Relaxed structures: P63/mmc Sr(10-11) on I4/mcm Mo5Si3(110)

4 cells of Sr(10-11) on 4 of Mo5Si3(110), with [01-1-1] along [001]; the film is strained by +2.4% and −5.0% in the plane and +0.8% along its normal. The learned potential PET-MAD placed the film on the substrate, for up to three pairs of terminations. DFT then relaxed up to 6 Å on each side of the interface, with the rest of the substrate held and the rest of the film rigid, and the same atoms of each slab alone.

The interface (Mo80Si48Sr32), relaxed in r2SCAN+rVV10:
160
Lattice="-9.7839 0 0 0 -13.6239 0 0 0 40.32" pbc="T T F"
Si -8.565 -6.812 7.443
Si -3.673 -6.812 7.443
Si -6.119 0 7.443
Si -1.227 0 7.443
Si -9.774 -10.222 8.33
Si -4.883 -10.222 8.33
Si -7.329 -3.41 8.33
Si -2.437 -3.41 8.33
Mo -7.311 -11.573 8.392
Mo -2.419 -11.573 8.392
Mo -7.362 -8.86 8.395
Mo -2.47 -8.86 8.395
Mo -9.757 -4.761 8.392
Mo -4.865 -4.761 8.392
Mo -4.916 -2.048 8.395
Mo -0.024 -2.048 8.395
Mo -9.684 -12.605 9.307
Mo -4.792 -12.605 9.307
Mo -4.989 -7.835 9.312
Mo -0.097 -7.835 9.312
Mo -7.238 -5.793 9.307
Mo -2.346 -5.793 9.307
Mo -7.435 -1.023 9.312
Mo -2.543 -1.023 9.312
Si -7.309 -12.513 10.704
Si -2.417 -12.513 10.704
Mo -8.571 -10.209 10.699
Mo -6.104 -10.226 10.695
Mo -3.679 -10.209 10.699
Mo -1.212 -10.226 10.695
Si -7.367 -7.92 10.704
Si -2.475 -7.92 10.704
Si -9.755 -5.701 10.704
Si -4.863 -5.701 10.704
Mo -8.55 -3.414 10.695
Mo -6.125 -3.397 10.699
Mo -3.658 -3.414 10.695
Mo -1.233 -3.397 10.699
Si -4.921 -1.108 10.704
Si -0.029 -1.108 10.704
Mo -4.893 -12.622 12.045
Mo -0.001 -12.622 12.045
Mo -9.783 -7.812 12.045
Mo -4.891 -7.812 12.045
Mo -7.339 -5.81 12.045
Mo -2.447 -5.81 12.045
Mo -7.337 -1 12.045
Mo -2.445 -1 12.045
Si -4.892 -10.218 12.961
Si 0 -10.218 12.961
Si -7.338 -3.406 12.961
Si -2.446 -3.406 12.961
Mo -7.338 -11.576 13.086
Mo -2.446 -11.576 13.086
Mo -7.338 -8.86 13.086
Mo -2.446 -8.86 13.086
Mo -4.892 -4.764 13.086
Mo 0 -4.764 13.086
Mo -4.892 -2.048 13.086
Mo 0 -2.048 13.086
Si -8.561 -6.812 14.088
Si -6.115 -6.812 14.088
Si -3.669 -6.812 14.088
Si -1.223 -6.812 14.088
Si -8.561 0 14.088
Si -6.115 0 14.088
Si -3.669 0 14.088
Si -1.223 0 14.088
Mo -4.892 -11.576 15.091
Mo 0 -11.576 15.091
Mo -4.892 -8.86 15.091
Mo 0 -8.86 15.091
Mo -7.338 -4.764 15.091
Mo -2.446 -4.764 15.091
Mo -7.338 -2.048 15.091
Mo -2.446 -2.048 15.091
Si -7.337 -10.219 15.198
Si -2.447 -10.216 15.197
Si -4.89 -3.405 15.217
Si -0.003 -3.405 15.213
Mo -7.333 -12.622 16.135
Mo -2.443 -12.619 16.136
Mo -7.34 -7.817 16.133
Mo -2.449 -7.812 16.139
Mo -9.781 -5.788 16.145
Mo -4.886 -5.788 16.148
Mo -4.896 -1.022 16.149
Mo -0.003 -1.023 16.147
Si -4.881 -12.53 17.448
Si -9.778 -7.907 17.448
Si -0.009 -12.534 17.451
Mo -8.549 -10.239 17.466
Mo -6.126 -10.202 17.468
Mo -3.658 -10.232 17.466
Mo -1.234 -10.201 17.465
Si -4.898 -7.899 17.451
Si -7.316 -5.705 17.479
Si -2.437 -5.689 17.492
Mo -8.575 -3.405 17.508
Mo -6.102 -3.408 17.513
Mo -3.681 -3.4 17.515
Mo -1.208 -3.404 17.513
Si -7.351 -1.116 17.486
Si -2.463 -1.108 17.484
Mo -7.252 -12.604 18.84
Mo -7.41 -7.839 18.847
Mo -2.523 -7.827 18.84
Mo -2.383 -12.602 18.854
Mo -9.752 -5.801 18.877
Mo -4.85 -5.8 18.903
Mo -4.925 -1.005 18.89
Mo -0.035 -1.011 18.894
Mo -9.721 -11.508 19.696
Mo -4.819 -11.53 19.706
Mo -4.968 -8.921 19.7
Mo -0.055 -8.92 19.701
Si -2.46 -10.198 19.846
Mo -7.367 -4.724 19.775
Mo -2.453 -4.745 19.822
Mo -7.327 -2.075 19.8
Mo -2.424 -2.08 19.79
Si -7.325 -10.236 19.858
Si -4.883 -3.397 19.918
Si -0.006 -3.413 19.924
Si -3.673 -13.589 20.812
Si -8.558 -13.52 20.765
Si -6.127 -6.867 20.784
Si -1.194 -6.893 20.769
Sr -1.494 -12.08 22.348
Sr -3.545 -8.027 22.342
Sr -6.229 -12.421 22.417
Sr -8.273 -8.321 22.406
Sr -6.094 -4.671 22.799
Sr -8.993 -1.9 22.82
Sr -0.864 -5.038 23.025
Sr -3.522 -2.044 23.009
Sr -8.779 -12.166 25.937
Sr -1.326 -8.726 25.914
Sr -3.813 -5.339 26.124
Sr -6.352 -1.91 26.13
Sr -5.778 -9.168 26.197
Sr -3.348 -12.579 26.267
Sr -8.181 -5.741 26.418
Sr -0.904 -2.37 26.543
Sr -6.291 -12.601 29.362
Sr -8.737 -9.195 29.362
Sr -1.399 -5.789 29.362
Sr -3.845 -2.383 29.362
Sr -0.703 -13.18 29.787
Sr -3.149 -9.774 29.787
Sr -5.595 -6.368 29.787
Sr -8.041 -2.962 29.787
Sr -3.674 -13.167 32.619
Sr -6.12 -9.761 32.619
Sr -8.566 -6.355 32.619
Sr -1.228 -2.949 32.619
Sr -0.622 -10.261 33.025
Sr -3.068 -6.855 33.025
Sr -5.514 -3.449 33.025
Sr -7.96 -0.043 33.025

The strained slab of P63/mmc Sr(10-11) alone (Sr32), relaxed in r2SCAN+rVV10:
32
Lattice="-9.7839 0 0 0 -13.6239 0 0 0 24" pbc="T T F"
Sr -1.551 -11.569 6.892
Sr -3.997 -8.163 6.892
Sr -6.443 -4.757 6.892
Sr -8.889 -1.352 6.892
Sr -5.872 -12.046 7.266
Sr -8.318 -8.64 7.266
Sr -0.981 -5.234 7.266
Sr -3.426 -1.828 7.266
Sr -8.819 -12.033 10.136
Sr -1.481 -8.627 10.136
Sr -3.927 -5.221 10.136
Sr -6.373 -1.815 10.136
Sr -3.275 -12.581 10.536
Sr -5.721 -9.175 10.536
Sr -8.167 -5.769 10.536
Sr -0.829 -2.363 10.536
Sr -6.283 -12.554 13.445
Sr -8.729 -9.148 13.445
Sr -1.391 -5.742 13.445
Sr -3.837 -2.336 13.445
Sr -0.695 -13.133 13.87
Sr -3.141 -9.727 13.87
Sr -5.587 -6.321 13.87
Sr -8.033 -2.915 13.87
Sr -3.666 -13.12 16.702
Sr -6.112 -9.714 16.702
Sr -8.558 -6.308 16.702
Sr -1.22 -2.902 16.702
Sr -7.952 -13.62 17.108
Sr -0.614 -10.214 17.108
Sr -3.06 -6.808 17.108
Sr -5.506 -3.402 17.108

The interface (Mo80Si48Sr32), relaxed in r2SCAN+rVV10:
160
Lattice="-9.7839 0 0 0 -13.6239 0 0 0 38.4" pbc="T T F"
Si -9.781 -10.217 6.723
Si -4.889 -10.217 6.723
Si -7.335 -3.405 6.723
Si -2.443 -3.405 6.723
Mo -7.337 -11.441 6.928
Mo -2.445 -11.441 6.928
Mo -7.334 -8.978 6.929
Mo -2.442 -8.978 6.929
Mo -4.891 -4.629 6.928
Mo 0.001 -4.629 6.928
Mo -9.78 -2.166 6.929
Mo -4.888 -2.166 6.929
Mo -9.781 -12.566 7.787
Mo -4.889 -12.566 7.787
Mo -9.781 -7.864 7.787
Mo -4.889 -7.864 7.787
Mo -7.335 -5.754 7.787
Mo -2.443 -5.754 7.787
Mo -7.335 -1.052 7.787
Mo -2.443 -1.052 7.787
Si -7.341 -12.522 9.139
Si -2.449 -12.522 9.139
Mo -8.574 -10.215 9.134
Mo -6.102 -10.218 9.135
Mo -3.682 -10.215 9.134
Mo -1.21 -10.218 9.135
Si -7.338 -7.91 9.14
Si -2.446 -7.91 9.14
Si -4.895 -5.71 9.139
Si -0.003 -5.71 9.139
Mo -8.548 -3.406 9.135
Mo -6.128 -3.403 9.134
Mo -3.656 -3.406 9.135
Mo -1.236 -3.403 9.134
Si -4.892 -1.098 9.14
Si 0 -1.098 9.14
Mo -4.891 -12.615 10.473
Mo 0.001 -12.615 10.473
Mo -9.782 -7.818 10.472
Mo -4.89 -7.818 10.472
Mo -7.337 -5.803 10.473
Mo -2.445 -5.803 10.473
Mo -7.336 -1.006 10.472
Mo -2.444 -1.006 10.472
Si -4.893 -10.216 11.425
Si -0.001 -10.216 11.425
Si -7.339 -3.405 11.425
Si -2.447 -3.405 11.425
Mo -7.337 -11.573 11.515
Mo -2.445 -11.573 11.515
Mo -7.336 -8.861 11.516
Mo -2.444 -8.861 11.516
Mo -9.783 -4.761 11.515
Mo -4.891 -4.761 11.515
Mo -9.782 -2.049 11.516
Mo -4.89 -2.049 11.516
Si -8.561 -6.812 12.522
Si -6.115 -6.812 12.522
Si -3.669 -6.812 12.522
Si -1.223 -6.812 12.522
Si -8.561 0 12.522
Si -6.115 0 12.522
Si -3.669 0 12.522
Si -1.223 0 12.522
Mo -4.892 -11.576 13.524
Mo 0 -11.576 13.524
Mo -4.892 -8.86 13.524
Mo 0 -8.86 13.524
Mo -7.338 -4.764 13.524
Mo -2.446 -4.764 13.524
Mo -7.338 -2.048 13.524
Mo -2.446 -2.048 13.524
Si -7.338 -10.218 13.649
Si -2.446 -10.218 13.649
Si -4.892 -3.406 13.649
Si 0 -3.406 13.649
Mo -7.334 -12.624 14.56
Mo -2.448 -12.624 14.562
Mo -7.339 -7.807 14.572
Mo -2.446 -7.806 14.572
Mo -4.893 -5.818 14.568
Mo -0.001 -5.818 14.575
Mo -4.891 -0.999 14.563
Mo 0.001 -1.001 14.559
Si -4.886 -12.504 15.918
Si 0 -12.511 15.903
Mo -8.55 -10.224 15.929
Mo -6.124 -10.223 15.932
Mo -3.658 -10.222 15.933
Mo -1.235 -10.224 15.929
Si -4.893 -7.938 15.919
Si -0.003 -7.938 15.927
Si -7.347 -5.689 15.922
Si -2.444 -5.688 15.925
Mo -8.574 -3.402 15.932
Mo -6.107 -3.403 15.925
Mo -3.678 -3.402 15.926
Mo -1.211 -3.403 15.933
Si -7.335 -1.119 15.91
Si -2.444 -1.117 15.911
Mo -7.327 -12.609 17.267
Mo -2.449 -12.611 17.276
Mo -7.338 -7.863 17.264
Mo -2.45 -7.861 17.267
Mo -4.899 -5.764 17.253
Mo -0.001 -5.769 17.279
Mo -9.78 -1.022 17.264
Mo -4.89 -1.012 17.276
Mo -0.002 -11.548 18.235
Mo -4.891 -11.551 18.276
Si -7.337 -10.263 18.3
Si -2.446 -10.262 18.305
Mo -4.892 -8.936 18.274
Mo -0.001 -8.938 18.278
Mo -7.339 -4.69 18.274
Mo -2.445 -4.69 18.277
Si -9.782 -3.369 18.32
Si -4.893 -3.361 18.274
Mo -7.338 -2.076 18.255
Mo -2.447 -2.082 18.252
Si -3.684 -6.782 19.249
Si -8.561 -13.588 19.325
Si -8.552 -6.834 19.275
Si -6.113 -6.813 19.26
Si -1.233 -6.833 19.275
Si -1.212 -0.025 19.334
Si -6.116 -0.015 19.364
Si -3.656 -0.013 19.369
Sr -4.961 -4.698 21.137
Sr -7.25 -8.841 21.238
Sr -2.617 -8.782 21.212
Sr -9.774 -4.927 21.286
Sr -0.114 -11.867 21.578
Sr -2.341 -1.675 21.72
Sr -7.543 -1.632 21.661
Sr -4.877 -12.105 21.792
Sr -2.686 -5.255 24.745
Sr -0.219 -8.656 24.767
Sr -7.605 -12.073 24.948
Sr -5.117 -1.859 24.935
Sr -7.096 -5.617 24.985
Sr -4.667 -9.081 25.102
Sr -2.188 -12.446 25.228
Sr -9.573 -2.275 25.23
Sr -5.148 -12.506 28.164
Sr -7.594 -9.1 28.164
Sr -0.256 -5.694 28.164
Sr -2.702 -2.288 28.164
Sr -9.344 -13.085 28.589
Sr -2.006 -9.679 28.589
Sr -4.452 -6.273 28.589
Sr -6.898 -2.867 28.589
Sr -2.531 -13.072 31.422
Sr -4.977 -9.666 31.422
Sr -7.423 -6.26 31.422
Sr -0.085 -2.854 31.422
Sr -6.817 -13.572 31.828
Sr -9.263 -10.166 31.828
Sr -1.925 -6.76 31.828
Sr -4.371 -3.354 31.828

The interface (Mo80Si48Sr32), relaxed in r2SCAN+rVV10:
160
Lattice="-9.7839 0 0 0 -13.6239 0 0 0 38.4" pbc="T T F"
Si -8.566 -13.622 6.565
Si -6.119 -13.619 6.557
Si -3.674 -13.622 6.565
Si -1.227 -13.619 6.557
Si -8.565 -6.808 6.557
Si -6.12 -6.81 6.565
Si -3.673 -6.808 6.557
Si -1.228 -6.81 6.565
Mo -7.336 -11.559 7.593
Mo -2.444 -11.559 7.593
Si -9.783 -10.217 7.579
Si -4.891 -10.217 7.579
Mo -7.34 -8.868 7.592
Mo -2.448 -8.868 7.592
Mo -9.782 -4.747 7.593
Mo -4.89 -4.747 7.593
Si -7.337 -3.405 7.579
Si -2.445 -3.405 7.579
Mo -4.894 -2.057 7.592
Mo -0.002 -2.057 7.592
Mo -4.895 -12.588 8.569
Mo -0.003 -12.588 8.569
Mo -4.891 -7.847 8.571
Mo 0.001 -7.847 8.571
Mo -7.341 -5.776 8.569
Mo -2.449 -5.776 8.569
Mo -7.337 -1.035 8.571
Mo -2.445 -1.035 8.571
Si -7.342 -12.516 9.952
Si -2.45 -12.516 9.952
Mo -8.566 -10.217 9.966
Mo -6.115 -10.219 9.966
Mo -3.674 -10.217 9.966
Mo -1.223 -10.219 9.966
Si -7.336 -7.918 9.953
Si -2.444 -7.918 9.953
Si -4.896 -5.704 9.952
Si -0.004 -5.704 9.952
Mo -8.561 -3.407 9.966
Mo -6.119 -3.405 9.966
Mo -3.669 -3.407 9.966
Mo -1.228 -3.405 9.966
Si -9.782 -1.106 9.953
Si -4.89 -1.106 9.953
Mo -4.892 -12.621 11.318
Mo 0 -12.621 11.318
Mo -9.783 -7.814 11.317
Mo -4.891 -7.814 11.317
Mo -7.338 -5.809 11.318
Mo -2.446 -5.809 11.318
Mo -7.337 -1.002 11.317
Mo -2.445 -1.002 11.317
Si -4.892 -10.218 12.225
Si 0 -10.218 12.225
Si -7.338 -3.406 12.225
Si -2.446 -3.406 12.225
Mo -7.338 -11.576 12.351
Mo -2.446 -11.576 12.351
Mo -7.338 -8.86 12.351
Mo -2.446 -8.86 12.351
Mo -4.892 -4.764 12.351
Mo 0 -4.764 12.351
Mo -4.892 -2.048 12.351
Mo 0 -2.048 12.351
Si -8.561 -6.812 13.353
Si -6.115 -6.812 13.353
Si -3.669 -6.812 13.353
Si -1.223 -6.812 13.353
Si -8.561 0 13.353
Si -6.115 0 13.353
Si -3.669 0 13.353
Si -1.223 0 13.353
Mo -4.893 -11.579 14.364
Mo -0.001 -11.579 14.363
Mo -4.893 -8.857 14.364
Mo -0.001 -8.856 14.363
Mo -7.336 -4.78 14.355
Mo -2.445 -4.779 14.352
Si -9.78 -3.407 14.448
Si -4.892 -3.405 14.448
Mo -7.337 -2.031 14.356
Mo -2.444 -2.033 14.352
Si -7.339 -10.217 14.47
Si -2.449 -10.218 14.471
Mo -7.338 -12.626 15.435
Mo -2.447 -12.627 15.437
Mo -7.339 -7.808 15.436
Mo -2.446 -7.809 15.437
Mo -9.783 -5.807 15.428
Mo -4.892 -5.806 15.43
Mo -9.782 -1.006 15.428
Mo -4.892 -1.005 15.43
Si -4.888 -12.507 16.737
Si -0.007 -12.509 16.73
Si -4.89 -7.929 16.735
Si -0.005 -7.927 16.733
Si -7.337 -5.673 16.742
Si -2.444 -5.676 16.732
Mo -8.571 -3.405 16.709
Mo -6.099 -3.407 16.709
Mo -3.679 -3.406 16.701
Mo -1.206 -3.405 16.706
Si -7.335 -1.139 16.742
Si -2.445 -1.135 16.733
Mo -8.542 -10.217 16.756
Mo -6.14 -10.217 16.76
Mo -3.651 -10.219 16.761
Mo -1.248 -10.218 16.759
Mo -7.341 -12.612 18.03
Mo -7.34 -7.82 18.038
Mo -2.45 -7.814 18.043
Mo -2.449 -12.623 18.05
Mo -4.894 -5.853 18.169
Mo -9.78 -5.848 18.168
Mo -9.778 -0.96 18.17
Mo -4.895 -0.962 18.168
Mo -4.901 -11.494 18.997
Mo -0.018 -11.492 18.981
Mo -4.904 -8.944 18.993
Mo -0.015 -8.942 18.988
Mo -7.331 -4.638 19.005
Mo -2.43 -4.638 18.978
Si -9.78 -3.404 19.009
Si -4.86 -3.407 19
Mo -7.329 -2.181 19.002
Mo -2.431 -2.168 18.98
Si -7.353 -10.216 19.227
Si -2.465 -10.217 19.232
Sr -7.427 -13.209 21.129
Sr -2.567 -7.043 21.14
Sr -2.534 -13.413 21.184
Sr -7.397 -7.222 21.174
Sr -9.644 -3.415 21.934
Sr -5.232 -3.43 21.888
Sr -0.275 -10.236 22.043
Sr -4.812 -10.217 22.115
Sr -5.182 -13.585 24.881
Sr -0.268 -6.766 24.872
Sr -4.724 -7.051 25.142
Sr -2.693 -3.325 25.071
Sr -9.61 -0.242 25.12
Sr -7.598 -10.14 25.19
Sr -2.31 -10.514 25.532
Sr -7.193 -3.705 25.504
Sr -5.213 -10.534 28.337
Sr -7.659 -7.128 28.337
Sr -0.321 -3.722 28.337
Sr -2.767 -0.316 28.337
Sr -9.409 -11.113 28.763
Sr -2.071 -7.707 28.763
Sr -4.517 -4.301 28.763
Sr -6.963 -0.895 28.763
Sr -2.596 -11.1 31.595
Sr -5.042 -7.694 31.595
Sr -7.488 -4.288 31.595
Sr -0.15 -0.882 31.595
Sr -6.881 -11.6 32.001
Sr -9.327 -8.194 32.001
Sr -1.989 -4.788 32.001
Sr -4.435 -1.382 32.001
